Relaxed structures from a DFT study of these cases:
- an antiparallel bilayer of PtSe2 in AbC AcB stacking; at +2% biaxial strain, sites lettered from the bottom, anions in capitals
- an antiparallel bilayer of PtSe2 midway between AbC AcB and AbC BaC stacking; at +2% biaxial strain, sites lettered from the bottom, anions in capitals
- an antiparallel bilayer of PtSe2 in AbC CbA stacking; at +2% biaxial strain, sites lettered from the bottom, anions in capitals
- an antiparallel bilayer of PtSe2 sliding from AbC AcB to AbC BaC stacking; at +2% biaxial strain, sites lettered from the bottom, anions in capitals
- an antiparallel bilayer of PtSe2 with its upper layer shifted 1/6 of the cell's long diagonal from AbC CbA stacking; at +2% biaxial strain, sites lettered from the bottom, anions in capitals
- an antiparallel bilayer of PtSe2 with its upper layer shifted 5/12 of the cell's long diagonal from AbC CbA stacking; at +2% biaxial strain, sites lettered from the bottom, anions in capitals

They can include metastable forms, forms that only their symmetry keeps from distorting, and reference structures, such as a clean host or a free molecule. Many lattices were held, and may come from another functional.

A free-standing sheet (1 Pt and 2 Se atoms), relaxed in r2SCAN+rVV10:
3
Lattice="3.257 -1.8805 0 3.257 1.8805 0 0 0 17" pbc="T T F"
Se 0 0 7.213
Pt 2.171 0 8.5
Se 4.343 0 9.787

A free-standing sheet (2 Pt and 4 Se atoms), relaxed in r2SCAN+rVV10:
6
Lattice="3.257 -1.8805 0 3.257 1.8805 0 0 0 23" pbc="T T F"
Se 0 0 7.004
Pt 2.171 0 8.292
Se 4.343 0 9.58
Se 4.343 0 13.42
Pt 2.171 0 14.708
Se 0 0 15.996

A free-standing sheet (2 Pt and 4 Se atoms), relaxed in r2SCAN+rVV10 with the layers' lateral shift held:
6
Lattice="3.257 -1.8805 0 3.257 1.8805 0 0 0 23" pbc="T T F"
Se 0.002 0 7.197
Pt 2.175 0 8.486
Se 4.338 0 9.772
Se 5.433 0 13.228
Pt 3.255 0 14.515
Se 1.083 0 15.803

A free-standing sheet (2 Pt and 4 Se atoms), relaxed in r2SCAN+rVV10:
6
Lattice="3.257 -1.8805 0 3.257 1.8805 0 0 0 23" pbc="T T F"
Se 0 0 7.473
Pt 2.171 0 8.765
Se 4.343 0 10.047
Se 0 0 12.95
Pt 4.343 0 14.237
Se 2.171 0 15.528

A free-standing sheet (2 Pt and 4 Se atoms), relaxed in r2SCAN+rVV10 with the layers' lateral shift held:
6
Lattice="3.257 -1.8805 0 3.257 1.8805 0 0 0 23" pbc="T T F"
Se 0 0 7.435
Pt 2.168 0 8.726
Se 4.345 0 10.009
Se 0.541 0 12.99
Pt 4.885 0 14.276
Se 2.716 0 15.566

A free-standing sheet (2 Pt and 4 Se atoms), relaxed in r2SCAN+rVV10 with the layers' lateral shift held:
6
Lattice="3.257 -1.8805 0 3.257 1.8805 0 0 0 23" pbc="T T F"
Se 0.002 0 7.403
Pt 2.169 0 8.693
Se 4.343 0 9.978
Se 1.086 0 13.022
Pt 5.426 0 14.307
Se 3.259 0 15.597

A free-standing sheet (1 Pt and 2 Se atoms), relaxed in r2SCAN+rVV10:
3
Lattice="3.2342 -1.8805 0 3.2342 1.8805 0 0 0 17" pbc="T T F"
Se 6.464 0 7.206
Pt 2.156 0 8.5
Se 4.317 0 9.794

A free-standing sheet (1 Pt and 2 Se atoms), relaxed in r2SCAN+rVV10:
3
Lattice="3.2798 -1.8805 0 3.2798 1.8805 0 0 0 17" pbc="T T F"
Se 0.004 0 7.22
Pt 2.187 0 8.5
Se 4.369 0 9.78

A free-standing sheet (1 Pt and 2 Se atoms), relaxed in rev-vdW-DF2:
3
Lattice="3.2797 -1.8935 0 3.2797 1.8935 0 0 0 17" pbc="T T F"
Se 0 0 7.211
Pt 2.186 0 8.5
Se 4.373 0 9.789

A free-standing sheet (2 Pt and 4 Se atoms), relaxed in rev-vdW-DF2:
6
Lattice="3.2797 -1.8935 0 3.2797 1.8935 0 0 0 23" pbc="T T F"
Se 0 0 7.054
Pt 2.186 0 8.345
Se 4.373 0 9.636
Se 4.373 0 13.364
Pt 2.186 0 14.655
Se 0 0 15.946

A free-standing sheet (2 Pt and 4 Se atoms), relaxed in rev-vdW-DF2 with the layers' lateral shift held:
6
Lattice="3.2797 -1.8935 0 3.2797 1.8935 0 0 0 23" pbc="T T F"
Se 0.001 0 7.256
Pt 2.191 0 8.549
Se 4.367 0 9.838
Se 5.472 0 13.161
Pt 3.277 0 14.451
Se 1.091 0 15.744

A free-standing sheet (2 Pt and 4 Se atoms), relaxed in rev-vdW-DF2:
6
Lattice="3.2797 -1.8935 0 3.2797 1.8935 0 0 0 23" pbc="T T F"
Se 0 0 7.548
Pt 2.186 0 8.843
Se 4.373 0 10.128
Se 0 0 12.867
Pt 4.373 0 14.16
Se 2.186 0 15.454

A free-standing sheet (2 Pt and 4 Se atoms), relaxed in rev-vdW-DF2 with the layers' lateral shift held:
6
Lattice="3.2797 -1.8935 0 3.2797 1.8935 0 0 0 23" pbc="T T F"
Se 0.001 0 7.508
Pt 2.183 0 8.803
Se 4.375 0 10.089
Se 0.543 0 12.908
Pt 4.92 0 14.198
Se 2.736 0 15.493

A free-standing sheet (2 Pt and 4 Se atoms), relaxed in rev-vdW-DF2 with the layers' lateral shift held:
6
Lattice="3.2797 -1.8935 0 3.2797 1.8935 0 0 0 23" pbc="T T F"
Se 0.003 0 7.475
Pt 2.184 0 8.77
Se 4.372 0 10.058
Se 1.093 0 12.942
Pt 5.464 0 14.23
Se 3.282 0 15.525

A free-standing sheet (1 Pt and 2 Se atoms), relaxed in rev-vdW-DF2:
3
Lattice="3.2567 -1.8935 0 3.2567 1.8935 0 0 0 17" pbc="T T F"
Se 6.509 0 7.203
Pt 2.171 0 8.5
Se 4.347 0 9.797

A free-standing sheet (1 Pt and 2 Se atoms), relaxed in rev-vdW-DF2:
3
Lattice="3.3026 -1.8935 0 3.3026 1.8935 0 0 0 17" pbc="T T F"
Se 0.004 0 7.218
Pt 2.202 0 8.5
Se 4.399 0 9.782

A free-standing sheet (1 Pt and 2 Se atoms), relaxed in optB86b-vdW:
3
Lattice="3.277 -1.892 0 3.277 1.892 0 0 0 17" pbc="T T F"
Se 0 0 7.21
Pt 2.185 0 8.5
Se 4.369 0 9.79

A free-standing sheet (2 Pt and 4 Se atoms), relaxed in optB86b-vdW:
6
Lattice="3.277 -1.892 0 3.277 1.892 0 0 0 23" pbc="T T F"
Se 0 0 7.055
Pt 2.185 0 8.347
Se 4.369 0 9.638
Se 4.369 0 13.362
Pt 2.185 0 14.653
Se 0 0 15.945

A free-standing sheet (2 Pt and 4 Se atoms), relaxed in optB86b-vdW with the layers' lateral shift held:
6
Lattice="3.277 -1.892 0 3.277 1.892 0 0 0 23" pbc="T T F"
Se 0.002 0 7.254
Pt 2.189 0 8.548
Se 4.364 0 9.837
Se 5.467 0 13.162
Pt 3.274 0 14.452
Se 1.09 0 15.746

A free-standing sheet (2 Pt and 4 Se atoms), relaxed in optB86b-vdW:
6
Lattice="3.277 -1.892 0 3.277 1.892 0 0 0 23" pbc="T T F"
Se 0 0 7.545
Pt 2.185 0 8.84
Se 4.369 0 10.126
Se 0 0 12.869
Pt 4.369 0 14.162
Se 2.185 0 15.457

A free-standing sheet (2 Pt and 4 Se atoms), relaxed in optB86b-vdW with the layers' lateral shift held:
6
Lattice="3.277 -1.892 0 3.277 1.892 0 0 0 23" pbc="T T F"
Se 0.001 0 7.505
Pt 2.181 0 8.801
Se 4.372 0 10.088
Se 0.543 0 12.91
Pt 4.916 0 14.201
Se 2.734 0 15.496

A free-standing sheet (2 Pt and 4 Se atoms), relaxed in optB86b-vdW with the layers' lateral shift held:
6
Lattice="3.277 -1.892 0 3.277 1.892 0 0 0 23" pbc="T T F"
Se 0.003 0 7.472
Pt 2.183 0 8.767
Se 4.369 0 10.056
Se 1.092 0 12.944
Pt 5.46 0 14.233
Se 3.28 0 15.528

A free-standing sheet (1 Pt and 2 Se atoms), relaxed in optB86b-vdW:
3
Lattice="3.254 -1.892 0 3.254 1.892 0 0 0 17" pbc="T T F"
Se 6.504 0 7.202
Pt 2.169 0 8.5
Se 4.343 0 9.798

A free-standing sheet (1 Pt and 2 Se atoms), relaxed in optB86b-vdW:
3
Lattice="3.2999 -1.892 0 3.2999 1.892 0 0 0 17" pbc="T T F"
Se 0.004 0 7.217
Pt 2.2 0 8.5
Se 4.396 0 9.783

A free-standing sheet (1 Pt and 2 Se atoms), relaxed in LDA:
3
Lattice="3.2494 -1.8761 0 3.2494 1.8761 0 0 0 17" pbc="T T F"
Se 0 0 7.248
Pt 2.166 0 8.5
Se 4.333 0 9.752

A free-standing sheet (2 Pt and 4 Se atoms), relaxed in LDA:
6
Lattice="3.2494 -1.8761 0 3.2494 1.8761 0 0 0 23" pbc="T T F"
Se 0 0 7.154
Pt 2.166 0 8.408
Se 4.333 0 9.662
Se 4.333 0 13.338
Pt 2.166 0 14.592
Se 0 0 15.846

A free-standing sheet (2 Pt and 4 Se atoms), relaxed in LDA with the layers' lateral shift held:
6
Lattice="3.2494 -1.8761 0 3.2494 1.8761 0 0 0 23" pbc="T T F"
Se 0.001 0 7.383
Pt 2.171 0 8.638
Se 4.327 0 9.891
Se 5.421 0 13.108
Pt 3.246 0 14.362
Se 1.081 0 15.618

A free-standing sheet (2 Pt and 4 Se atoms), relaxed in LDA:
6
Lattice="3.2494 -1.8761 0 3.2494 1.8761 0 0 0 23" pbc="T T F"
Se 0 0 7.692
Pt 2.166 0 8.949
Se 4.333 0 10.201
Se 0 0 12.794
Pt 4.333 0 14.054
Se 2.166 0 15.311

A free-standing sheet (2 Pt and 4 Se atoms), relaxed in LDA with the layers' lateral shift held:
6
Lattice="3.2494 -1.8761 0 3.2494 1.8761 0 0 0 23" pbc="T T F"
Se 0.002 0 7.655
Pt 2.163 0 8.913
Se 4.335 0 10.165
Se 0.538 0 12.831
Pt 4.874 0 14.089
Se 2.711 0 15.346

A free-standing sheet (2 Pt and 4 Se atoms), relaxed in LDA with the layers' lateral shift held:
6
Lattice="3.2494 -1.8761 0 3.2494 1.8761 0 0 0 23" pbc="T T F"
Se 0.003 0 7.621
Pt 2.164 0 8.879
Se 4.332 0 10.133
Se 1.082 0 12.867
Pt 5.413 0 14.121
Se 3.253 0 15.379

A free-standing sheet (1 Pt and 2 Se atoms), relaxed in LDA:
3
Lattice="3.2267 -1.8761 0 3.2267 1.8761 0 0 0 17" pbc="T T F"
Se 6.449 0 7.24
Pt 2.151 0 8.5
Se 4.307 0 9.76

A free-standing sheet (1 Pt and 2 Se atoms), relaxed in LDA:
3
Lattice="3.2722 -1.8761 0 3.2722 1.8761 0 0 0 17" pbc="T T F"
Se 0.004 0 7.255
Pt 2.181 0 8.5
Se 4.359 0 9.745

A free-standing sheet (2 Pt and 4 Se atoms), relaxed in r2SCAN+rVV10 with the layers' lateral shift held:
6
Lattice="3.257 -1.8805 0 3.257 1.8805 0 0 0 23" pbc="T T F"
Se 3.258 1.878 7.311
Pt 2.17 -0.003 8.601
Se 4.343 0.006 9.887
Se 1.086 0.464 13.113
Pt 5.427 0.474 14.399
Se 3.258 0.472 15.689
